Relaxed structures from a DFT study of interstitial H in amorphous In-Ga-Zn oxide (In:Ga:Zn = 3:2:1)

They can include metastable forms and reference structures, such as a clean host or a free molecule. Learned potentials proposed many of the starting structures, and made any amorphous part.

A periodic cell (Ga24HIn36O102Zn12, charge -1), relaxed in r2SCAN:
175
Lattice="12.9798 0 0 0 12.9798 0 0 0 12.9798" pbc="T T T"
O 2.364 3.32 0.028
In 1.551 10.914 0
O 1.875 6.777 0.095
O 3.636 11.219 0.144
O 4.489 5.015 0.297
Ga 10.042 1.135 0.54
In 8.084 3.361 0.509
In 8.24 7.586 0.524
O 0.418 9.263 0.578
O 8.195 1.192 0.731
In 10.944 5.051 0.676
In 4.547 2.969 0.751
O 4.314 8.584 0.875
Zn 3.987 0.01 1.09
Ga 0.948 3.752 1.14
O 8.919 5.453 1.077
O 11.177 12.818 1.126
O 10.21 2.9 1.199
O 12.043 6.812 1.195
In 9.949 10.846 1.244
Ga 5.718 5.81 1.525
In 0.218 0.401 1.609
Zn 2.876 7.498 1.603
Ga 4.67 10.176 1.694
O 9.458 8.685 1.797
O 0.843 11.423 1.91
O 6.722 4.161 2.025
O 2.395 0.519 2.124
O 5.401 1.53 2.114
O 0.128 2.388 2.077
O 5.301 11.909 2.083
In 7.05 0.202 2.211
O 8.276 11.527 2.285
O 1.542 4.922 2.485
O 4.267 6.356 2.617
O 6.951 6.831 2.622
In 0.027 9.51 2.68
O 3.951 3.497 2.755
O 11.469 4.823 2.883
O 11.167 10.509 2.873
In 0.036 6.296 3.039
O 1.529 7.883 2.967
O 3.217 10.366 2.963
In 11.35 2.807 3.148
In 8.202 5.211 3.239
O 5.899 9.639 3.183
Ga 3.197 5.032 3.363
In 3.38 1.657 3.538
Zn 6.135 2.862 3.542
Ga 10.063 8.156 3.494
Ga 1.757 11.846 3.549
O 10.442 1.027 3.705
O 11.9 8.003 3.864
O 0.086 0.018 3.978
In 5.655 7.731 3.966
In 7.779 10.481 4.018
O 7.474 1.346 4.082
O 9.514 6.491 4.236
In 4.655 11.346 4.196
In 11.021 12.005 4.301
O 9.327 3.651 4.381
O 0.933 10.4 4.431
In 2.488 9.026 4.635
O 3.053 12.746 4.616
Ga 9.126 1.772 4.715
O 9.099 9.106 4.749
H 9.218 11.871 4.744
O 6.66 4.354 4.866
Zn 10.907 5.217 4.854
O 3.879 7.536 4.907
O 6.477 11.86 4.888
O 4.896 1.892 4.993
O 1.937 2.367 4.992
Ga 0.432 1.325 5.221
O 3.174 4.855 5.209
O 12.903 5.641 5.177
O 12.2 2.719 5.311
Zn 12.662 7.587 5.717
O 6.522 8.377 5.747
O 3.918 10.248 5.801
In 6.404 0.59 6.01
In 1.191 4.146 6.025
Zn 8.397 7.834 6.098
In 5.014 3.711 6.161
O 11.334 11.298 6.237
Zn 3.076 1.091 6.323
O 1.48 8.009 6.25
In 8.283 4.133 6.368
O 9.451 1.842 6.549
In 3.385 6.588 6.633
O 10.457 4.732 6.774
O 11.103 7.756 6.848
O 1.053 0.601 6.874
O 7.945 6.13 6.935
O 6.701 2.423 6.954
O 4.519 0.014 7.243
Ga 4.267 11.165 7.332
O 7.821 12.572 7.337
O 3.623 2.723 7.389
In 11.278 2.826 7.376
Ga 5.746 8.71 7.352
O 5.05 5.31 7.607
In 10.687 9.732 7.609
In 12.636 12.156 7.57
O 2.043 5.38 7.651
Zn 1.542 9.268 7.657
O 8.59 9.291 7.66
O 0.383 3.138 7.829
Ga 10.836 6.23 7.843
O 4.013 8.193 7.842
Ga 9.513 0.277 7.9
O 5.908 10.481 7.899
O 11.359 0.798 8.142
O 12.823 10.16 8.226
Ga 6.697 5.907 8.325
O 2.735 10.715 8.277
Ga 7.789 10.945 8.252
O 7.956 3.99 8.518
Ga 7.238 2.293 8.728
O 6.493 7.743 8.741
O 9.802 11.522 8.678
Ga 0.902 1.662 8.812
Zn 4.295 1.053 8.942
In 3.045 4.003 8.934
O 12.169 5.798 9.008
Zn 0.976 6.37 9.025
O 9.638 6.644 9.211
O 8.703 1.272 9.297
O 1.547 8.16 9.36
O 0.746 12.777 9.391
O 10.748 3.368 9.507
O 2.605 1.92 9.595
In 8.272 8.297 9.667
O 10.707 9.016 9.742
Ga 2.191 11.662 9.736
O 5.884 1.698 9.754
In 3.555 8.416 9.86
O 7.806 10.346 10.087
In 9.063 4.852 10.175
O 7.143 5.756 10.187
O 1.461 4.917 10.341
In 12.848 9.485 10.263
O 3.716 12.48 10.298
Ga 9.792 2.107 10.497
O 0.188 2.115 10.594
In 12.423 4.252 10.644
Zn 10.062 10.833 10.566
O 4.081 4.218 10.658
Ga 10.725 7.281 10.794
O 4.769 9.632 11.004
O 1.71 10.388 10.965
In 12.378 0.155 11.146
O 4.282 7.008 11.23
O 11.907 11.161 11.163
O 12.456 7.711 11.315
O 8.792 3.279 11.497
In 5.767 5.058 11.49
O 10.73 5.471 11.473
Ga 4.587 11.398 11.512
Zn 5.968 1.25 11.622
O 9.099 7.802 11.588
O 10.577 1.025 11.705
In 2.234 1.702 11.66
In 2.789 5.355 11.933
Ga 7.446 10.769 11.884
O 6.22 12.183 11.894
Ga 5.31 8.238 12.319
O 9.195 11.094 12.333
O 6.257 3.099 12.408
O 1.023 0.112 12.526
O 4.119 1.233 12.516
O 12.721 4.265 12.836
O 6.845 9.275 12.793
O 6.418 6.66 12.926
Ga 0.212 7.534 12.976

A periodic cell (Ga24HIn36O102Zn12, charge -1), relaxed in HSE06:
175
Lattice="12.9798 0 0 0 12.9798 0 0 0 12.9798" pbc="T T T"
O 2.353 3.326 0.017
In 1.558 10.919 0.012
O 1.875 6.778 0.077
O 3.629 11.229 0.153
O 4.493 5.005 0.295
Ga 10.045 1.149 0.533
In 8.084 3.365 0.502
In 8.253 7.58 0.483
O 0.437 9.265 0.592
O 8.201 1.203 0.739
In 10.941 5.049 0.677
In 4.555 2.969 0.757
O 4.318 8.599 0.886
Zn 3.987 0.015 1.107
Ga 0.938 3.749 1.134
O 8.922 5.457 1.073
O 11.174 12.833 1.123
O 10.203 2.906 1.2
O 12.057 6.793 1.184
In 9.931 10.853 1.248
Ga 5.716 5.804 1.538
In 0.211 0.395 1.616
Zn 2.872 7.493 1.599
Ga 4.662 10.183 1.717
O 9.452 8.676 1.771
O 0.848 11.431 1.906
O 6.736 4.155 2.027
O 2.395 0.519 2.146
O 5.407 1.531 2.112
O 0.121 2.378 2.062
O 5.307 11.908 2.098
In 7.05 0.211 2.204
O 8.269 11.538 2.29
O 1.533 4.92 2.476
O 4.248 6.342 2.61
O 3.931 3.482 2.746
O 6.92 6.802 2.668
In 0.024 9.516 2.681
O 11.485 4.808 2.876
O 11.171 10.53 2.851
In 0.034 6.297 3.029
O 1.518 7.885 2.967
O 3.221 10.374 2.98
In 11.357 2.799 3.138
In 8.198 5.208 3.237
O 5.891 9.637 3.203
Ga 3.187 5.019 3.358
Ga 10.045 8.142 3.469
Ga 1.759 11.853 3.548
In 3.373 1.659 3.553
Zn 6.144 2.85 3.552
O 10.457 1.035 3.723
O 11.886 8.005 3.84
O 0.089 0.021 3.983
In 5.643 7.735 3.982
In 7.763 10.495 4.005
O 7.481 1.328 4.084
O 9.522 6.477 4.206
In 4.648 11.345 4.214
In 11.027 11.999 4.301
O 9.32 3.654 4.383
O 0.938 10.398 4.41
In 2.479 9.025 4.639
O 3.056 12.746 4.615
Ga 9.129 1.776 4.713
O 9.052 9.089 4.7
H 9.23 11.879 4.749
Zn 10.912 5.207 4.843
O 6.669 4.325 4.884
O 3.864 7.538 4.904
O 6.466 11.847 4.907
O 4.892 1.893 4.997
O 1.938 2.367 5.007
Ga 0.433 1.326 5.228
O 3.167 4.852 5.205
O 12.915 5.644 5.164
O 12.207 2.721 5.309
Zn 12.664 7.591 5.698
O 6.494 8.332 5.775
O 3.899 10.254 5.808
In 6.4 0.585 6.01
In 1.197 4.155 6.02
Zn 8.38 7.843 6.096
In 5.028 3.697 6.178
O 11.369 11.279 6.225
Zn 3.073 1.09 6.332
O 1.477 8.027 6.256
In 8.294 4.132 6.366
O 9.449 1.856 6.545
In 3.407 6.581 6.629
O 10.48 4.735 6.773
O 1.045 0.593 6.872
O 7.968 6.119 6.935
O 11.121 7.763 6.857
O 6.692 2.401 6.962
O 4.512 0.004 7.249
Ga 4.266 11.156 7.341
O 7.82 12.581 7.335
O 3.64 2.724 7.414
In 11.284 2.829 7.365
Ga 5.757 8.698 7.385
O 5.079 5.326 7.565
O 2.061 5.381 7.65
O 8.607 9.308 7.639
In 10.701 9.739 7.605
In 12.627 12.164 7.573
Zn 1.536 9.265 7.683
O 0.39 3.13 7.816
Ga 10.845 6.233 7.842
Ga 9.511 0.288 7.892
O 4.035 8.159 7.87
O 5.913 10.475 7.896
O 11.355 0.805 8.106
O 12.822 10.178 8.245
Ga 7.798 10.952 8.235
Ga 6.712 5.911 8.315
O 2.748 10.705 8.301
O 7.994 3.963 8.498
Ga 7.249 2.285 8.724
O 9.807 11.53 8.651
Ga 0.896 1.667 8.824
O 6.545 7.741 8.754
Zn 4.299 1.063 8.943
In 3.018 3.994 8.942
O 12.165 5.827 9.033
Zn 0.984 6.368 9.03
O 9.639 6.632 9.205
O 8.715 1.271 9.3
O 1.554 8.162 9.384
O 0.742 12.786 9.388
O 10.764 3.367 9.507
O 2.597 1.926 9.613
In 8.323 8.323 9.643
O 10.691 9.016 9.727
Ga 2.182 11.665 9.739
O 5.896 1.695 9.752
In 3.556 8.399 9.87
O 7.826 10.358 10.071
In 9.062 4.846 10.163
O 7.125 5.689 10.166
O 1.452 4.911 10.35
In 12.828 9.508 10.272
O 3.7 12.483 10.312
Ga 9.799 2.115 10.495
O 0.184 2.112 10.596
O 4.075 4.262 10.636
Zn 10.047 10.851 10.554
In 12.419 4.254 10.652
Ga 10.734 7.263 10.78
O 4.734 9.633 11.015
O 1.668 10.421 10.981
O 11.885 11.187 11.135
In 12.384 0.163 11.159
O 4.289 7.016 11.246
O 12.436 7.753 11.33
O 8.802 3.286 11.495
In 5.758 5.062 11.497
O 10.73 5.466 11.469
Ga 4.572 11.398 11.518
Zn 5.955 1.255 11.618
O 9.102 7.784 11.56
O 10.585 1.037 11.703
In 2.229 1.701 11.671
In 2.789 5.347 11.936
Ga 7.442 10.764 11.868
O 6.211 12.168 11.886
Ga 5.305 8.242 12.33
O 9.184 11.082 12.34
O 6.258 3.108 12.412
O 1.017 0.125 12.534
O 4.112 1.246 12.53
O 12.703 4.251 12.835
O 6.856 9.256 12.755
O 6.419 6.656 12.947
Ga 0.216 7.545 12.976

A periodic cell (Ga24HIn36O102Zn12, charge -1), relaxed in r2SCAN:
175
Lattice="12.9798 0 0 0 12.9798 0 0 0 12.9798" pbc="T T T"
O 2.367 3.358 0
O 3.707 11.235 0.144
O 1.841 6.66 0.154
O 4.494 5.021 0.266
Ga 10.062 1.168 0.526
In 8.066 3.329 0.484
In 8.259 7.647 0.472
O 0.574 9.193 0.485
In 4.53 2.968 0.747
In 10.912 5.098 0.73
O 8.225 1.161 0.769
O 4.282 8.585 0.843
Zn 4.13 0.053 1.102
Ga 0.962 3.817 1.103
O 8.893 5.518 1.077
O 11.212 12.832 1.058
O 10.193 2.941 1.167
O 12.021 6.893 1.255
Ga 5.728 5.822 1.482
In 9.985 10.99 1.471
In 0.255 0.388 1.638
Zn 2.875 7.469 1.581
Ga 4.61 10.183 1.671
O 9.388 8.754 1.843
O 0.888 11.371 1.846
O 0.101 2.419 1.921
O 5.493 1.532 2.049
O 6.721 4.165 1.996
O 2.516 0.504 2.066
O 5.37 11.863 2.121
In 7.105 0.207 2.288
O 1.518 4.899 2.54
In 0.084 9.452 2.505
O 4.257 6.316 2.608
O 6.922 6.838 2.619
O 8.363 11.586 2.606
O 3.91 3.436 2.747
O 11.44 4.81 2.908
O 1.539 7.885 2.967
O 3.177 10.372 2.983
O 11.276 10.448 2.972
In 11.437 2.778 3.148
In 0.025 6.289 3.075
In 8.18 5.227 3.215
O 5.779 9.541 3.167
Ga 3.195 4.991 3.368
Zn 6.078 2.864 3.521
Ga 10.071 8.163 3.475
Ga 1.815 11.883 3.473
In 3.244 1.648 3.624
O 10.469 1.078 3.74
O 0.45 0.201 3.76
O 11.906 8.013 3.888
In 5.593 7.621 3.981
In 7.591 10.258 3.995
O 7.479 1.334 4.154
O 9.483 6.521 4.228
In 4.657 11.333 4.206
O 0.851 10.435 4.397
O 9.26 3.704 4.464
In 2.451 9.022 4.635
O 3.107 12.701 4.636
Ga 9.147 1.814 4.712
O 6.588 4.4 4.831
O 9.138 9.174 4.756
Zn 10.858 5.212 4.865
O 3.83 7.51 4.933
H 11.14 0.306 4.97
O 4.894 1.918 4.953
In 11.717 10.706 5.019
O 6.497 11.767 4.964
O 1.897 2.261 5.145
O 3.147 4.802 5.212
O 12.862 5.634 5.187
Ga 0.306 1.133 5.332
O 12.269 2.754 5.357
O 6.537 8.441 5.695
O 11.712 12.852 5.695
Zn 12.606 7.536 5.762
O 3.9 10.207 5.804
In 6.329 0.586 5.977
In 1.129 4.083 5.993
Zn 8.433 7.856 6.08
In 4.982 3.695 6.169
O 1.414 8.052 6.226
In 8.198 4.196 6.338
Zn 2.939 1.066 6.456
O 9.57 1.741 6.556
In 3.376 6.542 6.657
O 10.416 4.709 6.794
O 10.981 7.655 6.814
O 6.765 2.408 6.908
O 7.966 6.187 6.93
O 1.034 0.537 7.02
O 4.497 0.019 7.23
Ga 5.678 8.678 7.3
Ga 4.204 11.185 7.312
In 11.323 2.886 7.391
O 7.737 12.517 7.394
O 3.691 2.693 7.486
O 5.108 5.375 7.491
O 1.978 5.402 7.627
Zn 1.508 9.324 7.613
In 10.707 9.674 7.559
O 8.576 9.381 7.696
Ga 9.397 0.308 7.778
O 3.979 8.164 7.849
In 12.4 12.287 7.792
O 0.448 3.246 7.92
Ga 10.732 6.19 7.873
O 5.803 10.435 7.934
O 12.828 10.251 8.178
Ga 7.586 10.9 8.237
O 10.353 11.777 8.193
Ga 6.702 5.933 8.319
O 2.74 10.693 8.309
O 7.881 4.05 8.504
O 11.697 1.161 8.558
Ga 7.226 2.323 8.71
O 6.505 7.784 8.701
Zn 4.238 1.143 8.937
Ga 0.644 1.653 8.922
In 2.782 3.917 8.94
Zn 0.905 6.379 8.982
O 12.042 5.982 9.146
O 8.738 1.312 9.214
O 9.54 6.648 9.229
O 1.49 8.175 9.301
O 10.71 3.503 9.528
O 2.469 1.871 9.608
O 0.695 12.732 9.571
O 5.892 1.678 9.719
In 8.258 8.335 9.664
O 10.749 9.027 9.67
Ga 2.192 11.696 9.738
In 3.481 8.511 9.857
O 8.004 10.49 10.081
In 9.001 4.847 10.223
O 7.108 5.808 10.202
In 12.907 9.482 10.228
O 1.378 4.965 10.338
O 3.739 12.491 10.274
Ga 9.855 2.11 10.427
O 4.023 4.265 10.553
In 12.377 4.279 10.726
Ga 10.772 7.227 10.705
O 0.152 2.167 10.79
O 1.811 10.333 10.935
Zn 10.131 10.459 10.941
O 4.814 9.656 10.959
O 4.211 7.062 11.213
In 12.334 0.11 11.263
O 12.444 7.736 11.324
O 11.936 11.068 11.251
In 5.715 5.047 11.447
O 8.758 3.206 11.457
O 10.646 5.495 11.53
Ga 4.614 11.416 11.484
Zn 5.949 1.276 11.592
O 9.193 7.967 11.56
O 10.523 0.999 11.677
In 2.192 1.691 11.687
In 2.784 5.37 11.878
Ga 7.474 10.827 11.903
O 6.243 12.214 11.869
Ga 5.295 8.252 12.286
O 6.239 3.116 12.376
O 1.042 0.071 12.548
O 4.119 1.252 12.487
O 9.186 11.068 12.525
O 6.85 9.294 12.731
O 12.726 4.451 12.865
O 6.418 6.696 12.894
In 1.617 10.922 12.932
Ga 0.21 7.464 12.958

A periodic cell (Ga24HIn36O102Zn12, charge -1), relaxed in HSE06:
175
Lattice="12.9798 0 0 0 12.9798 0 0 0 12.9798" pbc="T T T"
O 1.843 6.686 0.122
O 3.695 11.239 0.156
O 4.498 5.011 0.273
In 8.277 7.64 0.429
Ga 10.066 1.176 0.526
In 8.065 3.322 0.481
O 0.561 9.213 0.496
In 10.912 5.094 0.725
O 8.231 1.165 0.775
In 4.533 2.965 0.753
O 4.29 8.597 0.857
Zn 4.128 0.055 1.116
Ga 0.955 3.808 1.101
O 8.903 5.532 1.077
O 11.196 12.836 1.077
O 10.182 2.948 1.162
O 12.04 6.866 1.237
Ga 5.729 5.816 1.501
In 9.975 10.989 1.465
In 0.241 0.383 1.646
Zn 2.872 7.464 1.578
Ga 4.594 10.191 1.692
O 9.384 8.738 1.816
O 0.888 11.382 1.847
O 0.097 2.409 1.917
O 5.503 1.534 2.044
O 6.746 4.161 2
O 2.518 0.504 2.084
O 5.37 11.86 2.137
In 7.105 0.216 2.282
O 1.515 4.905 2.523
In 0.08 9.462 2.509
O 4.239 6.306 2.607
O 8.35 11.589 2.584
O 3.898 3.422 2.745
O 6.89 6.807 2.673
O 11.446 4.8 2.904
O 1.526 7.895 2.963
O 3.172 10.377 2.999
O 11.267 10.447 2.96
In 11.447 2.78 3.142
In 0.022 6.29 3.063
In 8.19 5.232 3.204
O 5.771 9.541 3.189
Ga 3.187 4.979 3.366
Zn 6.086 2.855 3.532
Ga 10.054 8.156 3.455
Ga 1.815 11.893 3.472
In 3.24 1.647 3.634
O 10.472 1.109 3.745
O 0.46 0.215 3.759
O 11.892 8.007 3.862
In 5.572 7.629 4
In 7.577 10.281 3.969
O 7.486 1.317 4.156
O 9.49 6.512 4.209
In 4.645 11.33 4.223
O 0.84 10.439 4.381
O 9.239 3.715 4.481
In 2.433 9.023 4.641
O 3.108 12.702 4.635
Ga 9.146 1.825 4.715
O 9.087 9.159 4.713
O 6.577 4.37 4.853
Zn 10.863 5.209 4.864
O 3.805 7.509 4.934
H 11.15 0.307 4.989
O 4.889 1.907 4.96
In 11.714 10.705 5.006
O 6.482 11.76 4.97
O 1.902 2.27 5.146
O 3.145 4.798 5.21
O 12.877 5.633 5.17
Ga 0.315 1.14 5.332
O 12.278 2.754 5.361
Zn 12.603 7.54 5.74
O 6.501 8.396 5.728
O 11.729 12.837 5.682
O 3.867 10.218 5.808
In 6.325 0.581 5.974
In 1.136 4.09 5.994
Zn 8.408 7.86 6.07
In 4.989 3.681 6.18
O 1.398 8.08 6.229
In 8.192 4.205 6.336
Zn 2.945 1.068 6.456
O 9.585 1.731 6.553
In 3.404 6.529 6.657
O 10.44 4.708 6.8
O 10.995 7.655 6.822
O 6.764 2.385 6.912
O 7.974 6.18 6.933
O 1.035 0.541 7.014
O 4.494 0.005 7.236
Ga 5.698 8.654 7.347
Ga 4.203 11.171 7.321
In 11.332 2.886 7.385
O 7.736 12.518 7.393
O 3.696 2.7 7.496
O 5.132 5.374 7.479
In 10.72 9.683 7.533
O 2.002 5.41 7.635
Zn 1.502 9.326 7.636
O 8.586 9.399 7.676
Ga 9.393 0.308 7.77
In 12.404 12.299 7.792
O 0.459 3.253 7.906
Ga 10.743 6.191 7.874
O 4.004 8.128 7.877
O 5.806 10.423 7.935
O 12.826 10.27 8.188
Ga 7.586 10.901 8.225
O 10.365 11.79 8.169
Ga 6.718 5.926 8.326
O 2.753 10.682 8.334
O 11.72 1.174 8.544
O 7.914 4.026 8.483
Ga 7.24 2.314 8.705
O 6.556 7.775 8.733
Zn 4.248 1.144 8.938
Ga 0.656 1.663 8.913
In 2.784 3.92 8.946
Zn 0.913 6.38 8.995
O 8.753 1.307 9.215
O 12.04 6.011 9.166
O 9.541 6.628 9.223
O 1.496 8.184 9.328
O 10.724 3.498 9.54
O 2.477 1.885 9.618
In 8.325 8.359 9.634
O 10.723 9.033 9.645
O 0.71 12.748 9.559
O 5.905 1.68 9.718
Ga 2.189 11.694 9.745
In 3.484 8.481 9.867
O 8.021 10.504 10.067
In 9.007 4.837 10.216
O 7.096 5.731 10.195
In 12.886 9.506 10.227
O 1.373 4.96 10.347
O 3.729 12.49 10.293
Ga 9.856 2.113 10.433
O 4.015 4.296 10.55
In 12.38 4.273 10.735
Ga 10.787 7.207 10.69
O 0.164 2.17 10.78
Zn 10.114 10.517 10.893
O 4.771 9.65 10.976
O 1.761 10.368 10.955
In 12.351 0.132 11.244
O 4.22 7.059 11.23
O 11.911 11.112 11.192
O 12.424 7.781 11.333
O 8.761 3.21 11.457
In 5.706 5.043 11.463
O 10.655 5.486 11.525
O 9.196 7.935 11.532
Ga 4.601 11.408 11.494
Zn 5.935 1.278 11.589
O 10.547 1.016 11.682
In 2.189 1.695 11.688
In 2.78 5.364 11.886
Ga 7.474 10.817 11.892
O 6.235 12.192 11.865
Ga 5.293 8.249 12.299
O 6.238 3.118 12.387
O 4.11 1.262 12.499
O 9.18 11.051 12.524
O 1.029 0.088 12.554
O 6.862 9.271 12.689
O 12.711 4.421 12.867
O 6.419 6.691 12.92
In 1.614 10.937 12.943
O 2.359 3.36 12.973
Ga 0.21 7.49 12.953

A periodic cell (Ga24In36O102Zn12), relaxed in r2SCAN:
174
Lattice="12.9798 0 0 0 12.9798 0 0 0 12.9798" pbc="T T T"
O 1.863 6.704 0.114
O 3.698 11.244 0.126
O 4.507 5.006 0.258
In 8.092 3.304 0.51
In 8.226 7.589 0.523
Ga 10.125 1.155 0.627
O 0.507 9.232 0.56
In 4.541 2.955 0.73
In 10.928 5.087 0.675
O 8.279 1.144 0.815
O 4.291 8.591 0.835
Ga 0.986 3.866 1.038
Zn 4.168 0.056 1.081
O 8.913 5.516 1.084
O 10.228 2.963 1.182
O 12.026 6.862 1.209
O 11.251 12.862 1.324
In 9.832 10.793 1.389
In 0.417 0.507 1.46
Ga 5.728 5.798 1.482
Zn 2.868 7.493 1.577
Ga 4.665 10.19 1.641
O 0.863 11.452 1.821
O 0.138 2.483 1.905
O 9.344 8.716 1.905
O 2.537 0.552 2.028
O 5.511 1.532 2.05
O 6.746 4.165 2.007
O 5.429 11.876 2.069
In 7.146 0.207 2.326
O 1.522 4.942 2.479
O 4.27 6.333 2.591
O 6.944 6.839 2.584
In 0.07 9.513 2.629
O 3.914 3.462 2.717
O 8.476 11.621 2.74
O 11.401 4.877 2.905
O 3.232 10.408 2.918
O 11.186 10.491 2.913
In 0.017 6.313 3.045
O 1.542 7.891 2.966
In 11.478 2.855 3.136
O 5.845 9.575 3.14
In 8.211 5.242 3.217
Ga 3.185 5.015 3.332
Ga 1.811 11.882 3.438
Zn 6.1 2.862 3.517
O 10.352 1.16 3.573
In 3.252 1.694 3.6
Ga 10.075 8.216 3.573
O 0.335 0.25 3.676
In 11.38 12.323 3.776
In 5.608 7.656 3.926
O 11.907 8.035 3.87
In 7.607 10.265 4.104
O 7.495 1.353 4.173
In 4.661 11.391 4.162
O 9.444 6.571 4.31
O 0.933 10.472 4.356
O 9.275 3.732 4.461
In 2.484 9.064 4.603
O 3.068 12.739 4.584
Ga 9.154 1.855 4.744
O 6.597 4.401 4.84
O 4.896 1.911 4.938
Zn 10.854 5.229 4.88
O 3.868 7.55 4.907
O 9.201 9.234 4.871
O 6.488 11.808 4.951
O 1.828 2.257 5.077
O 3.128 4.816 5.17
O 12.855 5.644 5.168
O 12.194 2.761 5.292
Ga 0.23 1.146 5.365
O 6.569 8.482 5.648
Zn 12.65 7.568 5.714
O 3.943 10.245 5.761
O 11.792 12.8 5.751
In 6.379 0.597 6.005
In 1.104 4.078 5.975
In 4.987 3.708 6.132
Zn 8.42 7.803 6.065
O 1.461 8.028 6.189
Zn 2.965 1.083 6.377
In 8.199 4.19 6.366
O 9.51 1.801 6.566
In 3.315 6.559 6.589
O 10.401 4.738 6.808
O 11.05 7.699 6.821
O 6.745 2.424 6.927
O 7.883 6.172 6.95
O 1.073 0.621 7.041
O 4.507 0.022 7.198
Ga 5.682 8.697 7.248
Ga 4.221 11.188 7.291
O 3.669 2.702 7.401
In 11.261 2.862 7.418
O 7.834 12.531 7.396
O 5.017 5.327 7.563
O 1.981 5.363 7.597
Zn 1.523 9.306 7.575
In 12.4 12.199 7.648
O 8.527 9.285 7.733
In 10.632 9.546 7.723
Ga 9.556 0.315 7.837
O 0.344 3.193 7.849
O 3.967 8.184 7.769
Ga 10.791 6.203 7.879
O 5.834 10.449 7.903
O 12.745 10.138 8.026
O 10.326 11.582 8.054
Ga 7.638 10.901 8.208
Ga 6.628 5.921 8.329
O 2.73 10.695 8.267
O 11.385 0.974 8.453
O 7.894 4.02 8.532
Ga 7.263 2.282 8.714
O 6.404 7.776 8.7
Ga 0.825 1.634 8.774
Zn 4.276 1.119 8.883
In 2.981 3.993 8.897
Zn 0.961 6.374 8.977
O 12.122 5.885 9.077
O 9.593 6.679 9.228
O 8.73 1.25 9.286
O 1.512 8.186 9.281
O 0.694 12.718 9.422
O 2.559 1.916 9.546
O 10.708 3.443 9.547
O 5.889 1.685 9.703
In 8.147 8.243 9.716
Ga 2.184 11.685 9.705
In 3.536 8.48 9.791
O 10.762 9.002 9.768
O 8.03 10.456 10.068
In 9.04 4.84 10.185
O 7.147 5.851 10.191
In 12.899 9.476 10.195
O 1.464 4.943 10.298
O 3.713 12.498 10.251
Ga 9.83 2.082 10.502
O 0.187 2.137 10.601
O 4.108 4.257 10.575
In 12.426 4.267 10.636
Ga 10.734 7.266 10.792
O 4.801 9.66 10.939
O 1.75 10.363 10.923
Zn 10.086 10.547 10.857
In 12.351 0.157 11.082
O 11.894 11.133 11.109
O 4.229 7.061 11.182
O 12.459 7.736 11.318
O 8.773 3.24 11.485
In 5.793 5.027 11.469
O 10.661 5.502 11.496
Ga 4.588 11.423 11.461
Zn 5.956 1.274 11.567
In 2.243 1.711 11.602
O 9.13 7.939 11.601
O 10.597 1.023 11.77
O 6.227 12.208 11.822
In 2.826 5.393 11.858
Ga 7.431 10.809 11.858
Ga 5.281 8.25 12.275
O 1.055 0.086 12.422
O 6.27 3.094 12.39
O 4.135 1.247 12.464
O 9.146 11.099 12.482
O 6.834 9.295 12.733
O 12.731 4.411 12.782
O 2.381 3.351 12.93
O 6.404 6.683 12.885
In 1.611 10.898 12.939
Ga 0.224 7.508 12.964
